Relaxed structures: Fd-3m PrPt2(110) on Fm-3m Li3Sb(110)

3 cells of PrPt2(110) on 4 of Li3Sb(110), with [1-1-2] along [1-10]; the film is strained by −3.0% and −3.0% in the plane and +3.7% along its normal. The learned potential PET-MAD placed the film on the substrate, for up to three pairs of terminations. DFT then relaxed up to 6 Å on each side of the interface, with the rest of the substrate held and the rest of the film rigid, and the same atoms of each slab alone.

The interface (120 Li, 30 Pr, 60 Pt and 40 Sb atoms), relaxed in r2SCAN+rVV10:
250
Lattice="9.2287 0 0 0 13.0514 0 0 0 50.4" pbc="T T F"
Sb 2.312 0.004 7.233
Sb 6.927 0.004 7.233
Li 0.006 1.407 7.172
Li 4.62 1.407 7.172
Li 0.007 5.12 7.18
Li 4.621 5.12 7.18
Sb 2.312 6.53 7.233
Sb 6.927 6.53 7.233
Li 0.006 7.933 7.172
Li 4.62 7.933 7.172
Li 0.007 11.645 7.18
Li 4.621 11.645 7.18
Li 2.314 3.261 7.502
Li 6.929 3.261 7.502
Li 2.314 9.786 7.502
Li 6.929 9.786 7.502
Sb 0.001 3.265 9.406
Sb 4.616 3.265 9.406
Sb 0.001 9.79 9.406
Sb 4.616 9.79 9.406
Li 4.611 0 9.515
Li 9.226 0 9.515
Li 2.308 1.572 9.533
Li 6.923 1.572 9.533
Li 2.308 4.956 9.532
Li 6.922 4.956 9.532
Li 4.611 6.526 9.515
Li 9.226 6.526 9.515
Li 2.308 8.098 9.533
Li 6.923 8.098 9.533
Li 2.308 11.481 9.532
Li 6.922 11.481 9.532
Sb 2.307 0 11.798
Sb 6.921 0 11.798
Li 0 1.631 11.798
Li 4.614 1.631 11.798
Li 2.307 3.263 11.798
Li 6.921 3.263 11.798
Li 0 4.894 11.798
Li 4.614 4.894 11.798
Sb 2.307 6.526 11.798
Sb 6.921 6.526 11.798
Li 0 8.157 11.798
Li 4.614 8.157 11.798
Li 2.307 9.789 11.798
Li 6.921 9.789 11.798
Li 0 11.42 11.798
Li 4.614 11.42 11.798
Li 0 0 14.105
Li 4.614 0 14.105
Li 2.307 1.631 14.105
Li 6.921 1.631 14.105
Sb 0 3.263 14.105
Sb 4.614 3.263 14.105
Li 2.307 4.894 14.105
Li 6.921 4.894 14.105
Li 0 6.526 14.105
Li 4.614 6.526 14.105
Li 2.307 8.157 14.105
Li 6.921 8.157 14.105
Sb 0 9.789 14.105
Sb 4.614 9.789 14.105
Li 2.307 11.42 14.105
Li 6.921 11.42 14.105
Sb 2.307 0 16.413
Sb 6.921 0 16.413
Li 0 1.631 16.413
Li 4.614 1.631 16.413
Li 2.307 3.263 16.413
Li 6.921 3.263 16.413
Li 0 4.894 16.413
Li 4.614 4.894 16.413
Sb 2.307 6.526 16.413
Sb 6.921 6.526 16.413
Li 0 8.157 16.413
Li 4.614 8.157 16.413
Li 2.307 9.789 16.413
Li 6.921 9.789 16.413
Li 0 11.42 16.413
Li 4.614 11.42 16.413
Li 0 0 18.72
Li 4.614 0 18.72
Li 2.307 1.631 18.72
Li 6.921 1.631 18.72
Sb 0 3.263 18.72
Sb 4.614 3.263 18.72
Li 2.307 4.894 18.72
Li 6.921 4.894 18.72
Li 0 6.526 18.72
Li 4.614 6.526 18.72
Li 2.307 8.157 18.72
Li 6.921 8.157 18.72
Sb 0 9.789 18.72
Sb 4.614 9.789 18.72
Li 2.307 11.42 18.72
Li 6.921 11.42 18.72
Sb 2.307 0 21.027
Sb 6.921 0 21.027
Li 0 1.631 21.027
Li 4.614 1.631 21.027
Li 2.307 3.263 21.027
Li 6.921 3.263 21.027
Li 0 4.894 21.027
Li 4.614 4.894 21.027
Sb 2.307 6.526 21.027
Sb 6.921 6.526 21.027
Li 0 8.157 21.027
Li 4.614 8.157 21.027
Li 2.307 9.789 21.027
Li 6.921 9.789 21.027
Li 0 11.42 21.027
Li 4.614 11.42 21.027
Li 0 0 23.334
Li 4.614 0 23.334
Li 2.307 1.631 23.334
Li 6.921 1.631 23.334
Sb 0 3.263 23.334
Sb 4.614 3.263 23.334
Li 2.307 4.894 23.334
Li 6.921 4.894 23.334
Li 0 6.526 23.334
Li 4.614 6.526 23.334
Li 2.307 8.157 23.334
Li 6.921 8.157 23.334
Sb 0 9.789 23.334
Sb 4.614 9.789 23.334
Li 2.307 11.42 23.334
Li 6.921 11.42 23.334
Li 4.569 1.645 25.456
Sb 6.857 6.553 25.45
Li 2.136 9.667 25.502
Li 0.043 1.638 25.636
Li 4.581 4.937 25.638
Li 7.05 9.939 25.587
Li 4.585 11.337 25.614
Sb 2.351 0.016 25.705
Li 9.156 4.997 25.674
Sb 2.303 6.532 25.662
Li 9.202 8.017 25.677
Li 4.613 8.124 25.702
Sb 6.937 13.028 25.673
Li 2.275 3.238 25.826
Li 0.053 11.541 25.764
Li 6.877 2.98 25.902
Li 4.822 0.127 27.471
Li 6.978 8.073 27.583
Li 6.694 5.087 27.667
Sb 4.472 3.081 27.825
Li 2.426 11.29 27.81
Sb 0.06 9.72 27.936
Sb 8.966 3.548 28.047
Li 2.508 8.085 27.983
Li 8.34 0.764 28.075
Li 2.337 5.014 28.111
Sb 4.757 9.858 28.201
Li 7.074 11.389 28.442
Li 0.3 6.456 28.94
Li 1.879 2.255 28.972
Li 4.734 6.799 29.011
Li 6.643 2.235 29.172
Pt 7.184 0.042 30.57
Pr 4.241 0.501 30.61
Pt 8.845 2.124 30.572
Pt 2.604 6.564 30.558
Pr 7.163 8.442 30.598
Pr 0.808 12.468 30.576
Pr 4.081 3.973 30.75
Pr 7.355 4.942 30.73
Pt 4.147 8.739 30.661
Pr 1.277 9.206 30.731
Pt 5.662 10.966 30.714
Pt 1.112 4.37 30.757
Pt 1.994 2.058 31.8
Pt 6.428 2.27 31.926
Pt 0.223 6.666 31.87
Pt 4.941 6.573 32
Pt 3.3 10.974 31.974
Pt 7.979 10.976 32.092
Pt 2.627 0.042 33.441
Pr 8.817 0.632 33.441
Pt 4.168 2.202 33.424
Pt 7.234 6.579 33.434
Pt 8.771 8.755 33.434
Pr 8.758 3.845 33.451
Pt 5.689 4.4 33.457
Pr 2.595 4.891 33.472
Pr 2.621 8.202 33.521
Pr 5.691 9.287 33.456
Pt 1.064 10.951 33.468
Pr 5.677 12.568 33.505
Pt 1.847 2.229 34.837
Pt 0.317 6.561 34.826
Pt 6.471 2.228 34.854
Pt 4.932 6.569 34.86
Pt 3.376 10.921 34.869
Pt 8.011 10.903 34.898
Pt 7.235 0.05 36.259
Pr 4.184 0.575 36.264
Pt 8.768 2.225 36.264
Pr 4.131 3.873 36.266
Pt 1.083 4.4 36.259
Pr 7.261 4.926 36.264
Pt 2.615 6.576 36.264
Pr 7.208 8.224 36.266
Pt 4.159 8.75 36.259
Pr 1.108 9.276 36.264
Pt 5.691 10.926 36.264
Pr 1.055 12.574 36.266
Pt 1.845 2.227 37.688
Pt 6.463 2.22 37.692
Pt 0.311 6.57 37.692
Pt 4.922 6.578 37.688
Pt 3.387 10.921 37.692
Pt 7.998 10.928 37.688
Pt 2.614 0.049 39.036
Pt 4.154 2.222 39.043
Pt 5.69 4.399 39.036
Pt 7.23 6.572 39.043
Pt 8.766 8.75 39.036
Pt 1.078 10.923 39.043
Pr 8.87 0.52 39.277
Pr 8.662 3.928 39.28
Pr 2.717 4.871 39.277
Pr 2.51 8.278 39.28
Pr 5.793 9.221 39.277
Pr 5.586 12.629 39.28
Pt 1.885 2.192 40.475
Pt 6.415 2.257 40.479
Pt 4.961 6.542 40.475
Pt 0.262 6.607 40.479
Pt 8.037 10.893 40.475
Pt 3.338 10.958 40.479
Pt 7.235 0.054 41.855
Pt 8.769 2.229 41.86
Pt 1.082 4.404 41.855
Pt 2.616 6.579 41.86
Pt 4.158 8.755 41.855
Pt 5.692 10.93 41.86
Pr 4.431 0.405 43.069
Pr 3.883 4.05 43.062
Pr 7.507 4.756 43.069
Pr 6.959 8.4 43.062
Pr 1.355 9.106 43.069
Pr 0.807 12.751 43.062
Pt 2.012 2.113 43.152
Pt 6.297 2.346 43.161
Pt 5.088 6.464 43.152
Pt 0.145 6.697 43.161
Pt 8.164 10.814 43.152
Pt 3.221 11.047 43.161

The strained slab of Fd-3m PrPt2(110) alone (30 Pr and 60 Pt atoms), relaxed in r2SCAN+rVV10:
90
Lattice="9.2287 0 0 0 13.0514 0 0 0 25.92" pbc="T T F"
Pr 4.344 0.453 6.664
Pr 3.969 3.972 6.655
Pr 7.421 4.804 6.664
Pr 7.045 8.322 6.655
Pr 1.268 9.154 6.664
Pr 0.893 12.672 6.655
Pt 7.234 0.035 7.223
Pt 8.775 2.208 7.222
Pt 1.082 4.386 7.223
Pt 2.623 6.559 7.222
Pt 4.158 8.736 7.223
Pt 5.699 10.909 7.222
Pt 2.094 2.047 7.977
Pt 6.226 2.379 7.963
Pt 5.17 6.397 7.977
Pt 0.073 6.729 7.963
Pt 8.246 10.748 7.977
Pt 3.15 11.08 7.963
Pt 2.627 0.032 9.648
Pt 5.703 4.382 9.648
Pt 8.779 8.732 9.648
Pr 8.853 0.528 9.727
Pt 4.167 2.205 9.654
Pr 8.707 3.883 9.728
Pr 2.7 4.879 9.727
Pt 7.243 6.555 9.654
Pr 2.555 8.234 9.728
Pr 5.777 9.229 9.727
Pt 1.09 10.906 9.654
Pr 5.631 12.584 9.728
Pt 1.858 2.205 11.102
Pt 6.473 2.208 11.103
Pt 0.321 6.559 11.103
Pt 4.934 6.555 11.102
Pt 3.397 10.909 11.103
Pt 8.011 10.906 11.102
Pt 7.247 0.033 12.505
Pr 4.196 0.558 12.51
Pt 8.78 2.209 12.51
Pr 4.143 3.857 12.511
Pt 1.095 4.383 12.505
Pr 7.272 4.909 12.51
Pt 2.627 6.559 12.51
Pr 7.22 8.207 12.511
Pt 4.171 8.734 12.505
Pr 1.12 9.259 12.51
Pt 5.703 10.909 12.51
Pr 1.067 12.558 12.511
Pt 1.857 2.211 13.934
Pt 6.475 2.203 13.938
Pt 0.323 6.553 13.938
Pt 4.934 6.561 13.934
Pt 3.399 10.904 13.938
Pt 8.01 10.912 13.934
Pt 2.626 0.032 15.282
Pt 4.166 2.205 15.289
Pt 5.702 4.383 15.282
Pt 7.242 6.556 15.289
Pt 8.778 8.733 15.282
Pt 1.09 10.906 15.289
Pr 8.882 0.504 15.523
Pr 8.674 3.911 15.526
Pr 2.729 4.854 15.523
Pr 2.522 8.262 15.526
Pr 5.805 9.205 15.523
Pr 5.598 12.612 15.526
Pt 1.897 2.175 16.721
Pt 6.427 2.24 16.725
Pt 4.973 6.526 16.721
Pt 0.274 6.59 16.725
Pt 3.35 10.941 16.725
Pt 8.049 10.876 16.721
Pt 7.247 0.037 18.101
Pt 8.781 2.212 18.106
Pt 1.094 4.387 18.101
Pt 2.628 6.563 18.106
Pt 4.17 8.738 18.101
Pt 5.704 10.913 18.106
Pr 4.443 0.388 19.315
Pr 3.895 4.033 19.308
Pr 7.519 4.739 19.315
Pr 6.971 8.384 19.308
Pr 1.367 9.089 19.315
Pr 0.819 12.734 19.308
Pt 2.024 2.096 19.398
Pt 6.309 2.33 19.407
Pt 5.1 6.447 19.398
Pt 0.157 6.68 19.407
Pt 8.176 10.797 19.398
Pt 3.233 11.03 19.407
